Relaxed structures: amorphous Si42Ti25Al23B10 oxide

A learned potential made each cell by melting and quenching, and DFT then relaxed it at 0 K.

A cell of the glass, with its volume free (Al8B4O66Si15Ti9), relaxed in r2SCAN+rVV10:
102
Lattice="11.0959 0 0 0 11.0959 0 0 0 11.0959" pbc="T T T"
O 6.797 2.61 0.055
O 10.464 0.776 0.507
O 0.999 4.773 0.484
Ti 5.775 6.254 0.47
Si 10.45 8.766 0.545
B 7.78 9.127 0.519
O 7.213 5.205 0.748
O 10.664 7.212 0.876
O 2.354 7.265 1.069
Si 7.372 3.645 1.162
O 3.547 9.64 1.192
O 8.945 3.305 1.34
Ti 0.909 6.163 1.558
O 7.612 8.476 1.702
O 4.992 7.562 1.778
Si 3.424 8.161 1.856
O 10.663 9.607 1.981
Ti 0.168 0.854 2.218
O 0.259 2.67 2.247
Si 10.057 3.586 2.474
O 6.591 3.529 2.569
O 10.401 5.152 2.618
Al 6.272 8.511 2.794
O 1.812 0.333 3.034
O 1.855 5.582 3.068
O 5.698 10.094 3.221
O 3.056 8.254 3.429
O 4.951 1.687 3.466
O 4.265 4.348 3.468
Si 10.552 9.091 3.53
O 10.179 0.701 3.595
O 10.758 7.508 3.633
Si 5.45 3.238 3.657
O 7.424 0.954 3.82
Si 5.933 0.42 3.913
O 9.343 3.211 3.925
Si 2.877 4.964 4.096
Al 10.207 5.994 4.142
O 6.539 7.401 4.091
B 1.814 10.551 4.052
O 9.172 9.449 4.301
O 0.776 9.686 4.257
Al 8.89 1.516 4.44
O 8.498 5.63 4.767
O 2.205 3.706 4.904
O 2.813 10.313 5.034
O 6.089 3.419 5.17
O 3.229 6.211 5.16
Ti 2.628 8.13 5.221
Si 7.345 6.727 5.28
O 5.472 0.278 5.511
O 10.804 5.052 5.507
Al 9.292 4.054 5.551
B 3.002 3.156 5.871
Si 8.858 9.296 5.902
Al 3.754 0.353 5.996
O 1.079 7.936 6.04
O 8.879 2.248 6.089
O 8.165 7.848 6.122
O 3.018 1.865 6.182
O 6.358 5.9 6.284
O 7.927 10.53 6.35
O 3.875 4.067 6.489
O 10.3 9.316 6.654
Ti 5.759 4.271 6.765
O 3.603 7.864 6.916
B 11.076 8.203 6.86
Al 3.398 5.957 6.98
O 9.284 4.346 7.343
Ti 6.294 10.699 7.253
O 1.746 5.605 7.365
Ti 0.017 5.488 7.48
O 4.214 10.643 7.468
O 10.631 7.226 7.686
Ti 8.554 2.786 7.876
O 6.864 3.442 7.935
O 6.287 9.118 8.022
Al 3.457 9.199 8.091
O 4.54 5.442 8.307
O 1.752 9.433 8.296
O 6.613 0.86 8.529
O 0.032 0.25 9.1
O 11.025 4.789 9.166
O 4.674 2.968 9.345
O 9.317 2.084 9.368
O 2.493 4.279 9.543
Si 4.069 4.468 9.548
Si 1.1 10.218 9.533
Al 5.996 8.781 9.689
O 4.213 9.205 9.76
Ti 5.782 1.703 9.968
Si 10.616 1.417 10.124
Si 1.01 4.092 10.118
O 6.162 7.121 10.13
O 0.693 2.525 10.231
O 2.319 10.965 10.339
O 0.48 9.182 10.586
O 4.763 0.513 10.864
O 6.742 9.691 10.927
Si 3.717 10.385 10.874
O 4.542 5.085 10.981
O 9.023 9.164 11.021

A cell of the glass, with its volume free (Al9B3O66Si15Ti9), relaxed in r2SCAN+rVV10:
102
Lattice="10.8672 0 0 0 10.8672 0 0 0 10.8672" pbc="T T T"
O 5.715 1.456 0.54
O 7.826 2.995 0.489
Si 9.758 8.838 0.621
Si 7.345 1.401 0.716
O 1.718 10.298 0.778
O 0.23 7.86 0.887
O 3.478 5.448 0.957
O 5.931 7.665 1.061
O 8.479 8.121 1.144
Si 0.535 0.434 1.163
Si 4.712 8.697 1.285
Si 7.076 4.335 1.449
B 0.214 6.64 1.603
O 10.103 10.303 1.574
O 5.589 3.823 1.665
O 3.301 7.93 1.727
O 10.058 5.778 1.751
Si 2.929 6.371 2.142
O 7.656 0.891 2.231
O 7.477 5.757 2.171
O 1.346 6.322 2.265
O 5.018 9.864 2.346
O 1.04 1.319 2.388
Al 7.375 7.597 2.455
O 3.295 2.679 2.923
O 7.964 3.626 2.885
Al 4.902 3.241 3.146
O 7.536 9.432 3.072
Ti 9.095 5.288 3.223
Ti 9.039 10.634 3.413
Si 2.221 1.659 3.5
Ti 6.19 10.699 3.453
O 3.455 6.036 3.604
O 8.838 7.17 3.61
O 5.826 1.737 3.697
O 6.06 7.237 3.661
O 2.97 0.248 3.936
O 9.527 1.532 3.928
Ti 7.648 2.219 4.137
O 10.154 4.284 4.239
O 10.083 9.429 4.207
O 5.424 4.461 4.272
Si 5.951 5.951 4.6
O 7.657 0.197 4.848
O 1.41 2.225 4.751
Al 10.63 2.676 4.781
Si 9.418 8.052 4.839
O 2.889 8.29 4.81
Si 3.216 6.725 5.058
Ti 3.606 9.925 5.105
O 5.496 9.93 5.128
O 7.397 5.672 5.348
O 10.562 7.095 5.414
O 7.417 2.913 5.707
O 4.72 6.483 5.722
O 2.004 5.942 5.779
O 8.301 8.505 5.851
Al 7.023 9.616 6.123
O 10.127 2.615 6.434
Al 7.245 4.418 6.542
Si 0.611 6.364 6.488
O 3.252 10.547 6.725
O 4.024 2.559 7.118
O 10.743 5.103 7.163
O 6.107 8.219 7.304
O 5.839 5.033 7.404
Si 9.984 3.743 7.494
O 3.446 7.674 7.499
Al 4.978 6.803 7.61
O 0.83 7.415 7.687
Ti 3.304 1.066 7.878
O 8.411 4.107 7.923
O 7.521 9.884 7.975
Ti 4.559 3.925 8.17
O 3.091 4.939 8.252
B 6.927 8.632 8.332
O 9.883 0.699 8.425
Si 2.182 7.841 8.428
O 1.669 1.344 8.569
O 10.737 3.143 8.89
Si 0.188 1.471 9.142
O 1.988 9.316 9.107
O 4.5 0.914 9.22
O 6.264 2.989 9.194
Al 8.755 10.486 9.181
O 4.923 6.354 9.38
O 7.18 7.968 9.451
Al 7.843 3.963 9.737
O 2.298 7.027 9.893
O 3.972 3.358 10.011
B 10.749 4.223 9.988
O 9.786 9.333 9.983
Si 5.122 2.157 10.084
Ti 2.862 5.173 10.114
O 9.517 4.592 10.21
O 7.959 0.515 10.434
O 1.119 4.584 10.378
Al 6.283 6.78 10.389
O 7.004 5.184 10.733
O 4.147 9.259 10.743
O 0.139 1.373 10.769
Ti 2.36 8.862 10.82

A cell of the glass, with its volume free (Al8B4O66Si15Ti9), relaxed in r2SCAN+rVV10:
102
Lattice="11.2248 0 0 0 11.2248 0 0 0 11.2248" pbc="T T T"
O 5.793 4.759 0.218
B 3.81 1.929 0.446
Ti 0.773 9.379 0.363
O 1.416 4.098 0.534
O 3.493 5.686 0.682
O 2.482 1.681 0.809
Al 1.691 5.887 0.825
Si 6.764 8.122 0.754
O 8.556 0.745 0.91
O 6.727 9.712 0.902
O 0.195 11.105 0.921
O 4.858 1.306 0.976
O 2.093 7.778 0.954
O 8.261 7.498 1.084
O 10.747 8.05 1.081
O 2.364 10.124 1.35
O 5.439 7.519 1.612
Ti 3.486 8.642 1.641
Al 1.63 0.485 1.738
Ti 5.478 5.523 1.794
Al 7.742 10.76 1.868
O 0.628 5.879 2.243
Al 9.4 8.322 2.192
Al 5.039 0.741 2.598
O 7.082 5.511 2.698
O 8.872 9.812 2.715
O 4.484 4.459 2.83
O 4.499 10.305 2.902
O 6.75 0.495 3.001
O 1.317 0.857 3.367
O 3.265 8.272 3.422
O 4.308 1.906 3.638
O 9.506 4.721 3.616
O 7.247 3.143 3.719
Ti 11.005 5.787 3.721
O 9.912 7.449 3.679
Si 7.908 4.677 3.811
Si 3.926 3.448 3.973
O 2.306 3.585 4.043
Al 7.559 1.478 4.17
Si 4.192 9.379 4.214
O 9.112 1.012 4.603
Ti 1.476 2.081 4.637
O 7.601 7.648 4.821
O 5.475 8.601 4.791
O 0.916 6.173 5.082
Si 9.163 7.839 5.129
O 11.103 2.563 5.35
Al 6.322 3.576 5.358
O 4.651 3.852 5.363
O 7.421 4.913 5.36
O 3.568 10.257 5.41
B 6.527 8.154 5.508
O 9.411 9.347 5.634
O 6.601 1.823 5.704
Si 10.09 1.385 5.807
O 2.461 1.407 5.974
O 0.646 8.629 6.129
O 11.028 0.083 6.185
O 9.927 6.854 6.178
Si 0.361 7.016 6.358
Si 3.267 0.154 6.546
Si 10.742 9.756 6.495
O 6.584 8.202 6.881
O 6.913 10.754 6.915
Si 6.213 0.976 7.064
O 9.222 1.911 7.066
O 4.633 0.793 7.17
O 0.882 6.458 7.737
O 2.422 10.665 7.726
Si 6.719 9.457 7.885
O 10.444 9.565 8.061
O 6.886 1.807 8.276
Si 8.511 1.922 8.515
O 5.369 9.644 8.742
O 7.949 9.367 8.895
Al 1.09 5.465 9.091
O 8.784 3.317 9.289
O 0.143 3.986 9.31
Si 9.493 9.14 9.271
Si 2.226 11.024 9.301
O 9.103 0.717 9.386
O 2.568 4.56 9.419
O 4.571 6.455 9.504
O 1.587 1.235 9.564
O 9.606 7.515 9.566
B 4.487 9.761 9.774
O 1.413 9.74 9.963
O 3.733 10.871 9.959
B 5.115 7.503 10.132
Si 10.054 3.66 10.237
Ti 1.76 3.007 10.455
Ti 4.198 4.887 10.468
O 6.434 7.568 10.471
O 0.652 6.372 10.589
O 4.308 8.632 10.577
O 10.018 9.859 10.623
O 3.806 2.918 10.689
Ti 9.895 0.592 11.064
O 10.599 2.36 11.052
O 9.623 4.958 11.127
Ti 10.058 6.715 11.077

A cell of the glass, with its volume free (Al8B4O66Si15Ti9), relaxed in r2SCAN+rVV10:
102
Lattice="11.1119 0 0 0 11.1119 0 0 0 11.1119" pbc="T T T"
Si 6.086 0.915 0.145
O 9.007 6.163 0.123
Ti 2.098 1.39 0.162
O 6.893 8.484 0.256
O 0.9 4.677 0.43
O 4.53 7.457 0.535
O 2.915 2.989 0.558
O 2.154 8.204 1.001
Si 0.546 8.341 1.022
Si 5.814 7.934 1.332
Si 1.972 3.987 1.457
O 0.145 9.874 1.528
O 8.89 10.054 1.544
O 2.267 0.36 1.599
O 6.429 0.73 1.741
Al 9.678 6.121 1.7
B 10.131 10.575 1.832
O 10.915 7.296 1.966
O 6.313 6.628 2.131
O 9.894 4.433 2.184
O 1.037 2.952 2.353
O 2.77 5.013 2.369
O 5.543 9.181 2.39
O 10.082 0.694 2.507
Ti 10.404 2.924 2.795
O 8.698 6.681 3.138
Ti 5.867 10.811 3.062
Al 2.477 0.044 3.276
O 8.432 2.462 3.448
Si 7.102 6.337 3.503
O 4.218 0.57 3.6
Al 8.771 0.738 3.741
O 7.061 4.764 3.829
Al 3.115 4.644 4.013
O 2.617 9.578 4.095
O 7.332 10.895 4.135
O 5.952 2.398 4.173
O 3.37 2.968 4.256
O 1.33 0.78 4.396
Si 7.313 3.272 4.388
Si 4.476 1.907 4.63
O 10.858 3.238 4.617
O 6.682 7.392 4.618
Ti 9.639 7.639 4.599
O 0.266 7.486 4.834
O 9.277 9.351 4.819
O 1.519 4.911 4.915
O 4.222 5.612 4.911
O 9.666 0.797 5.257
B 0.846 3.761 5.336
Ti 0.278 1.468 5.583
Ti 3.03 9.216 5.729
O 7.783 3.251 5.901
Al 1.125 6.396 5.854
O 4.889 9.584 5.862
O 4.422 1.262 6.083
O 9.049 6.761 6.072
O 2.67 7.347 6.08
Al 6.096 8.139 6.053
Ti 8.334 10.314 6.177
O 1.213 2.937 6.315
Si 3.958 6.226 6.363
O 7.048 0.587 6.711
O 7.331 9.041 6.827
Al 5.363 0.038 6.869
O 2.018 10.201 6.877
O 5.159 7.042 6.988
O 0.121 5.727 7.09
Al 7.691 2.187 7.267
O 0.298 0.653 7.436
O 3.189 5.229 7.361
Si 9.855 6.485 7.466
O 9.41 10.589 7.61
B 9.965 0.711 7.735
B 1.039 10.597 7.743
O 9.351 1.872 7.85
O 10.355 7.918 8.047
O 6.524 2.741 8.394
O 4.817 10.723 8.421
O 8.87 5.815 8.541
O 0.682 9.908 8.838
Ti 3.026 4.931 9.147
O 1.508 3.912 9.192
Si 10.679 8.831 9.307
O 4.665 4.295 9.555
O 2.675 0.56 9.745
Si 6.094 3.521 9.712
Si 3.921 10.617 9.725
O 3.383 9.104 9.93
O 9.34 9.502 9.895
O 9.943 4.009 10.014
Si 8.763 5.144 10.021
O 2.764 6.53 9.981
O 7.284 4.519 10.177
Si 0.367 3.673 10.328
O 7.347 0.263 10.476
O 0.18 8.059 10.573
O 0.443 2.112 10.843
O 5.864 2.453 10.931
Si 3.166 7.82 10.893
Ti 8.059 9.808 11.048
O 4.79 11.08 11.039

A cell of the glass, with its volume free (Al9B3O66Si15Ti9), relaxed in r2SCAN+rVV10:
102
Lattice="11.2983 0 0 0 11.2983 0 0 0 11.2983" pbc="T T T"
O 6.374 10.998 0.319
O 2.937 10.621 0.481
O 9.882 8.509 0.642
O 0.264 4.057 0.735
Ti 6.121 1.42 0.892
B 0.192 5.415 0.943
O 6.448 6.904 0.906
Ti 0.039 2.305 1.014
O 4.063 8.104 1.054
Si 7.328 5.562 1.205
O 4.407 1.446 1.391
O 1.601 1.67 1.515
O 10.028 1.18 1.694
O 6.281 4.487 1.842
Ti 2.913 0.528 1.92
Si 5.304 7.507 1.921
O 8.766 3.457 2.135
O 8.604 6.011 2.138
O 7.314 1.34 2.214
O 10.996 5.809 2.192
Ti 9.892 7.592 2.159
Si 8.796 1.895 2.483
O 6.02 8.652 2.796
Al 9.813 4.629 2.907
O 4.734 6.315 2.864
B 0.98 9.381 2.923
O 1.782 10.338 2.868
O 0.183 8.405 2.959
O 8.7 8.561 2.97
Si 5.381 4.849 3.166
O 10.929 3.197 3.368
O 4.312 3.743 3.514
O 3.267 0.947 3.711
Si 7.312 8.993 3.744
O 7.351 10.55 3.963
O 9.004 1.546 4.134
O 6.509 5.029 4.336
Al 4.35 2.253 4.388
Si 10.564 2.179 4.598
O 9.469 5.037 4.619
O 0.398 1.075 4.74
O 5.892 1.655 4.717
Al 7.301 0.715 4.858
O 7.36 8.051 5.045
Al 2.084 0.944 5.052
O 2.98 2.448 5.61
Ti 7.732 4.896 5.619
Si 10.582 4.956 5.938
O 10.939 6.588 5.851
O 10.244 2.981 5.962
O 4.755 8.116 6.015
O 0.866 4.517 6.104
O 2.292 7.19 6.192
O 7.626 3.294 6.273
O 2.478 11.138 6.263
Al 6.372 7.665 6.358
O 7.527 0.088 6.5
Si 0.759 7.285 6.739
Ti 2.192 3.548 6.883
O 6.815 6.014 6.894
O 0.382 8.876 6.861
Si 3.533 7.858 6.996
O 4.962 10.742 7.054
O 9.47 4.92 7.151
Al 9.035 3.17 7.409
Si 6.504 10.701 7.469
Si 3.395 10.789 7.505
O 3.474 4.508 7.692
O 6.862 8.929 7.727
O 2.951 9.204 7.803
O 1.44 2.488 8.064
O 4.127 6.981 8.214
O 9.667 1.827 8.341
O 0.85 6.912 8.347
Al 6.999 5.463 8.607
Ti 0.741 9.184 8.596
O 3.133 0.392 8.825
O 0.632 10.909 8.759
O 7.911 3.897 8.855
Si 4.002 5.489 8.887
B 7.327 8.29 8.921
O 6.597 11.278 8.983
Al 1.519 1.083 9.066
O 7.607 7.036 9.101
O 5.484 5.095 9.34
O 10.29 8.831 9.267
Si 9.991 1.456 9.845
O 2.887 5.627 10.037
Al 1.5 6.651 9.975
O 7.49 9.171 10.042
O 4.896 9.446 9.987
O 1.87 8.427 10.18
Si 6.226 10.303 10.211
O 9.457 0.007 10.37
O 0.272 1.597 10.4
Si 7.926 3.47 10.441
Ti 9.37 9.513 10.533
O 9.302 2.645 10.767
O 6.681 2.541 10.883
Ti 3.395 9.11 11.018
O 7.909 4.933 11.129
O 0.447 6.312 11.293

A cell of the glass, with its volume free (Al8B4O66Si15Ti9), relaxed in r2SCAN+rVV10:
102
Lattice="11.1218 0 0 0 11.1218 0 0 0 11.1218" pbc="T T T"
Si 1.619 9.845 0.136
O 7.901 3.562 0.228
O 6.07 5.717 0.328
O 8.901 10.85 0.344
O 9.991 8.46 0.445
O 9.069 6.044 0.703
O 3.129 5.041 0.845
Al 1.43 5.535 0.788
Si 8.637 9.309 0.752
O 1.649 8.465 0.916
O 6.454 1.173 1.022
O 0.68 3.877 1.064
O 2.639 10.741 1.053
Si 2.653 1.197 1.247
Ti 7.713 5.108 1.328
O 4.014 1.622 1.961
O 1.327 1.623 2.098
Si 5.495 1.001 2.274
O 8.28 9.141 2.329
O 1.566 6.265 2.397
Al 2.267 7.932 2.439
Si 0.839 3.1 2.548
O 7.027 6.673 2.52
O 3.964 7.307 2.628
O 5.428 10.556 2.716
O 8.196 4.19 2.808
O 4.908 4.923 2.87
Ti 3.095 5.267 2.999
O 10.548 3.027 3.252
O 2.03 3.83 3.345
Si 7.758 7.942 3.263
O 6.038 1.857 3.533
Ti 5.36 6.48 3.647
O 1.498 8.73 3.745
Si 9.156 3.508 3.926
O 6.388 8.433 4.051
Si 5.701 9.932 4.192
O 8.861 7.404 4.263
O 8.486 2.215 4.632
O 3.506 6.186 4.723
O 4.283 9.615 4.881
O 9.48 4.622 5.044
O 6.721 10.877 5.019
Ti 6.857 1.607 5.1
O 6.16 5.591 5.133
Si 0.939 8.362 5.189
O 0.159 6.945 5.313
Ti 9.596 6.347 5.539
O 6.035 3.22 5.8
O 11.085 9.515 5.773
O 4.365 1.007 5.944
O 3.222 3.652 5.881
B 5.989 4.594 6.025
B 0.362 10.797 6.103
Si 3.057 6.724 6.212
O 2.259 8.144 6.171
Ti 3.475 10.539 6.223
O 1.731 11.015 6.19
O 10.575 0.635 6.324
B 2.132 4.212 6.472
O 1.002 3.47 6.735
Ti 4.32 2.562 6.862
O 2.154 5.537 6.851
O 8.516 6.595 7.002
O 4.336 7.037 7.144
O 7.727 1.341 7.211
O 5.625 4.787 7.358
Al 9.504 1.107 7.549
O 10.534 5.328 7.675
O 4.208 9.955 7.756
Si 0.036 3.851 7.967
O 9.907 2.765 8.16
Si 5.145 6.11 8.19
B 6.939 1.709 8.271
O 5.613 1.909 8.271
O 3.209 2.476 8.268
Si 9.152 5.948 8.344
O 6.402 6.96 8.804
O 9.749 0.115 8.962
O 8.482 4.73 9.137
O 0.756 3.823 9.407
O 4.262 5.623 9.436
O 9.469 7.13 9.402
O 7.575 1.962 9.513
Ti 4.007 9.88 9.535
Al 4.031 1.987 9.706
Al 8.919 3.167 9.789
O 2.23 9.687 9.762
O 4.454 0.36 10.153
Si 10.07 0.328 10.502
Ti 6.169 7.439 10.533
O 4.734 8.453 10.488
O 10.257 2.009 10.708
O 5.036 3.155 10.668
Al 0.791 2.779 10.752
O 0.381 6.316 10.838
O 2.42 2.006 10.917
Si 10.072 6.99 10.893
Al 6.62 2.398 10.995
Al 4.557 4.858 10.962
O 7.437 8.606 11.047
O 0.325 10.815 11.057
